Relaxed crystal structures

MnCuP (P4/nmm), relaxed in r2SCAN:
{"group": "P4/nmm", "origin": 2, "cell": {"a": 3.947, "c": 5.615}, "sites": [["Mn", "2a", 0.75, 0.25, 0], ["Cu", "2b", 0.75, 0.25, 0.5], ["P", "2c", 0.25, 0.25, 0.2538]]}

LiMn2CuP2 (P4222), relaxed in r2SCAN:
{"group": "P4_222", "cell": {"a": 5.705, "c": 5.607}, "sites": [["Mn", "2a", 0, 0, 0], ["Mn", "2d", 0, 0.5, 0.5], ["Cu", "2c", 0, 0.5, 0], ["Li", "2b", 0.5, 0.5, 0], ["P", "4n", 0.2434, 0.2434, 0.25]]}

MnCuP (P4222), relaxed in r2SCAN:
{"group": "P4_222", "cell": {"a": 5.604, "c": 5.552}, "sites": [["Mn", "2a", 0, 0, 0], ["Mn", "2d", 0, 0.5, 0.5], ["Cu", "2c", 0, 0.5, 0], ["Cu", "2b", 0.5, 0.5, 0], ["P", "4n", 0.2523, 0.2523, 0.25]]}

MnCuP (P4222), relaxed in HSE06:
{"group": "P4_222", "cell": {"a": 5.719, "c": 5.696}, "sites": [["Mn", "2a", 0, 0, 0], ["Mn", "2d", 0, 0.5, 0.5], ["Cu", "2c", 0, 0.5, 0], ["Cu", "2b", 0.5, 0.5, 0], ["P", "4n", 0.2531, 0.2531, 0.25]]}

MnCuP (Pnma), relaxed in HSE06:
{"group": "Pnma", "cell": {"a": 6.362, "b": 3.768, "c": 7.115}, "sites": [["Mn", "4c", 0.0344, 0.25, 0.6721], ["Cu", "4c", 0.1274, 0.25, 0.0612], ["P", "4c", 0.2494, 0.25, 0.376]]}

Mn2Cu2SbP (P4mm), relaxed in r2SCAN:
{"group": "P4mm", "cell": {"a": 4.071, "c": 6.195}, "sites": [["Mn", "2c", 0.5, 0, 0], ["P", "1a", 0, 0, 0.2297], ["Cu", "2c", 0.5, 0, 0.4314], ["Sb", "1b", 0.5, 0.5, 0.7135]]}

Li3Mn2Cu2P3 (I4mm), relaxed in r2SCAN:
{"group": "I4mm", "cell": {"a": 4.004, "c": 17.565}, "sites": [["Mn", "4b", 0, 0.5, 0], ["P", "2a", 0, 0, 0.0797], ["Cu", "4b", 0, 0.5, 0.1578], ["P", "2a", 0, 0, 0.7404], ["Li", "2a", 0, 0, 0.2409], ["Li", "4b", 0, 0.5, 0.3354], ["P", "2a", 0, 0, 0.4207]]}

Mn2Cu2AsP (C222), relaxed in r2SCAN:
{"group": "C222", "cell": {"a": 8.076, "b": 8.034, "c": 5.733}, "sites": [["Mn", "4i", 0, 0, 0.2452], ["Mn", "4k", 0.25, 0.25, 0.2392], ["Cu", "4k", 0.25, 0.25, 0.7635], ["Cu", "4j", 0, 0.5, 0.2231], ["P", "4e", 0.2491, 0, 0], ["As", "4h", 0, 0.2577, 0.5]]}

MnFeCu2P2 (P4222), relaxed in r2SCAN:
{"group": "P4_222", "cell": {"a": 5.474, "c": 5.548}, "sites": [["Mn", "2a", 0, 0, 0], ["Fe", "2d", 0, 0.5, 0.5], ["Cu", "2c", 0, 0.5, 0], ["Cu", "2b", 0.5, 0.5, 0], ["P", "4n", 0.2522, 0.2522, 0.25]]}
